Relaxed surfaces of Co4Al3Ge (Pmmm)

Miller indices refer to the conventional cell with roughly a = 2.9 Å, b = 4.0 Å, c = 8.1 Å. A slab's termination, or an adsorbate's site, needn't be the most stable one. Unless it was free, the lattice is the bulk crystal's, which may come from another functional.

A (001) slab (12 Al, 16 Co and 4 Ge atoms), relaxed in RPBE with the first 16 atoms held:
32
Lattice="2.9272 0 0 0 8.123 0 0 0 28.2714" pbc="T T F"
Ge 1.464 2.179 5.663
Ge 1.464 6.241 5.663
Co 0 0.148 5.82
Co 0 4.209 5.82
Al 1.464 0.152 7.8
Co 0 2.181 7.789
Al 1.464 4.213 7.8
Co 0 6.242 7.789
Co 0 0.16 9.817
Al 1.464 2.191 9.817
Co 0 4.222 9.817
Al 1.464 6.253 9.817
Al 1.464 0.197 11.803
Al 1.464 4.258 11.803
Co 0 2.229 11.897
Co 0 6.29 11.897
Co 0 0.235 13.876
Ge 1.464 2.264 13.875
Co 0 4.297 13.876
Ge 1.464 6.326 13.875
Co 0 2.29 15.841
Co 0 6.351 15.841
Al 1.464 0.257 15.953
Al 1.464 4.319 15.953
Co 0 0.265 17.905
Al 1.464 2.295 17.939
Co 0 4.327 17.905
Al 1.464 6.356 17.939
Co 0 2.295 19.877
Co 0 6.357 19.877
Al 1.464 0.266 20.044
Al 1.464 4.327 20.044

A (001) slab with O added as an adsorbate (36 Al, 48 Co, 12 Ge and 1 O atoms, net moment 0.8 μB), relaxed in RPBE with the first 48 atoms held:
97
Lattice="2.9272 8.123 0 -8.7817 0 0 0 0 28.2714" pbc="T T F"
Ge -7.318 2.179 5.663
Ge -4.391 2.179 5.663
Ge -1.464 2.179 5.663
Ge -4.391 6.241 5.663
Ge -1.464 6.241 5.663
Ge 1.464 6.241 5.663
Co -5.854 0.148 5.82
Co -2.927 0.148 5.82
Co 0 0.148 5.82
Co -5.854 4.209 5.82
Co -2.927 4.209 5.82
Co 0 4.209 5.82
Al -7.318 0.152 7.8
Al -4.391 0.152 7.8
Al -1.464 0.152 7.8
Co -5.854 2.181 7.789
Co -2.927 2.181 7.789
Co 0 2.181 7.789
Al -4.391 4.213 7.8
Al -1.464 4.213 7.8
Al 1.464 4.213 7.8
Co -5.854 6.242 7.789
Co -2.927 6.242 7.789
Co 0 6.242 7.789
Co -5.854 0.16 9.817
Co -2.927 0.16 9.817
Co 0 0.16 9.817
Al -7.318 2.191 9.817
Al -4.391 2.191 9.817
Al -1.464 2.191 9.817
Co -5.854 4.222 9.817
Co -2.927 4.222 9.817
Co 0 4.222 9.817
Al -4.391 6.253 9.817
Al -1.464 6.253 9.817
Al 1.464 6.253 9.817
Al -7.318 0.197 11.803
Al -4.391 0.197 11.803
Al -1.464 0.197 11.803
Al -4.391 4.258 11.803
Al -1.464 4.258 11.803
Al 1.464 4.258 11.803
Co -5.854 2.229 11.897
Co -2.927 2.229 11.897
Co 0 2.229 11.897
Co -5.854 6.29 11.897
Co -2.927 6.29 11.897
Co 0 6.29 11.897
Co -5.853 0.241 13.88
Co -2.928 0.237 13.877
Co 0.001 0.238 13.877
Ge -7.317 2.266 13.874
Ge -4.391 2.265 13.876
Ge -1.464 2.264 13.872
Co -5.853 4.297 13.875
Co -2.929 4.298 13.874
Co 0.001 4.299 13.871
Ge -4.391 6.328 13.873
Ge -1.463 6.329 13.873
Ge 1.464 6.328 13.873
Co -5.856 2.296 15.849
Co -2.925 2.289 15.84
Co 0.002 2.298 15.832
Co -5.853 6.354 15.838
Co -2.93 6.356 15.838
Co 0.002 6.358 15.839
Al -4.391 4.32 15.948
Al -1.463 4.321 15.941
Al 1.465 4.324 15.949
Al -7.318 0.261 15.956
Al -4.39 0.26 15.963
Al -1.463 0.26 15.956
Co -5.863 0.263 17.926
Co -2.918 0.261 17.928
Co 0.001 0.262 17.907
Al -7.32 2.296 17.932
Al -4.389 2.289 17.935
Al -1.462 2.294 17.93
Co -5.85 4.335 17.914
Co -2.925 4.327 17.893
Co -0.004 4.337 17.889
Al -4.39 6.355 17.936
Al -1.467 6.36 17.918
Al 1.467 6.356 17.94
Co -5.855 2.284 19.872
Co -2.924 2.278 19.875
Co -0.001 2.386 19.854
Co -5.842 6.301 19.887
Co -0.029 6.348 19.86
Co -2.91 6.354 19.861
Al -4.374 4.302 20.017
Al -1.486 4.337 20.028
Al 1.471 4.33 20.01
Al -7.301 0.291 20.11
Al -4.392 0.267 20.065
Al -1.479 0.279 20.107
O -5.852 7.881 21.079

A (001) slab with O added as an adsorbate (36 Al, 48 Co, 12 Ge and 1 O atoms, net moment 2.3 μB), relaxed in RPBE with the first 48 atoms held:
97
Lattice="2.9272 8.123 0 -8.7817 0 0 0 0 28.2714" pbc="T T F"
Ge -7.318 2.179 5.663
Ge -4.391 2.179 5.663
Ge -1.464 2.179 5.663
Ge -4.391 6.241 5.663
Ge -1.464 6.241 5.663
Ge 1.464 6.241 5.663
Co -5.854 0.148 5.82
Co -2.927 0.148 5.82
Co 0 0.148 5.82
Co -5.854 4.209 5.82
Co -2.927 4.209 5.82
Co 0 4.209 5.82
Al -7.318 0.152 7.8
Al -4.391 0.152 7.8
Al -1.464 0.152 7.8
Co -5.854 2.181 7.789
Co -2.927 2.181 7.789
Co 0 2.181 7.789
Al -4.391 4.213 7.8
Al -1.464 4.213 7.8
Al 1.464 4.213 7.8
Co -5.854 6.242 7.789
Co -2.927 6.242 7.789
Co 0 6.242 7.789
Co -5.854 0.16 9.817
Co -2.927 0.16 9.817
Co 0 0.16 9.817
Al -7.318 2.191 9.817
Al -4.391 2.191 9.817
Al -1.464 2.191 9.817
Co -5.854 4.222 9.817
Co -2.927 4.222 9.817
Co 0 4.222 9.817
Al -4.391 6.253 9.817
Al -1.464 6.253 9.817
Al 1.464 6.253 9.817
Al -7.318 0.197 11.803
Al -4.391 0.197 11.803
Al -1.464 0.197 11.803
Al -4.391 4.258 11.803
Al -1.464 4.258 11.803
Al 1.464 4.258 11.803
Co -5.854 2.229 11.897
Co -2.927 2.229 11.897
Co 0 2.229 11.897
Co -5.854 6.29 11.897
Co -2.927 6.29 11.897
Co 0 6.29 11.897
Co -5.854 0.243 13.881
Co -2.927 0.247 13.881
Co 0 0.244 13.882
Ge -7.32 2.269 13.877
Ge -4.391 2.27 13.875
Ge -1.461 2.27 13.877
Co -5.855 4.301 13.875
Co -2.926 4.299 13.875
Co 0 4.3 13.873
Ge -4.39 6.333 13.872
Ge -1.464 6.333 13.87
Ge 1.464 6.334 13.871
Co -5.855 2.305 15.846
Co -2.926 2.305 15.847
Co -5.855 6.369 15.837
Co -2.923 6.363 15.838
Co -0.002 6.366 15.831
Co 0.001 2.303 15.852
Al -4.391 4.337 15.944
Al -1.46 4.328 15.948
Al 1.461 4.33 15.945
Al -7.309 0.278 15.965
Al -4.391 0.273 15.96
Al -1.471 0.279 15.964
Co -5.83 0.301 17.945
Co -2.947 0.3 17.942
Co -0.003 0.307 17.909
Al -4.39 2.327 17.913
Co -5.864 4.344 17.899
Co -2.922 4.339 17.902
Co 0.005 4.337 17.899
Al -4.396 6.395 17.91
Al -1.455 6.366 17.924
Al 1.463 6.383 17.908
Al -7.305 2.316 17.969
Al -1.475 2.319 17.968
Co -2.944 6.391 19.838
Co 0.048 6.361 19.848
Co -0.001 2.33 19.909
Co -5.883 6.419 19.857
Al -7.322 0.292 20.03
Al -1.469 0.303 20.03
Co -5.744 2.395 19.969
Co -3.028 2.409 19.966
Al -1.465 4.386 20.022
Al 1.482 4.364 20.028
Al -4.411 4.501 19.972
Al -4.372 0.101 20.145
O -4.381 1.622 21.097
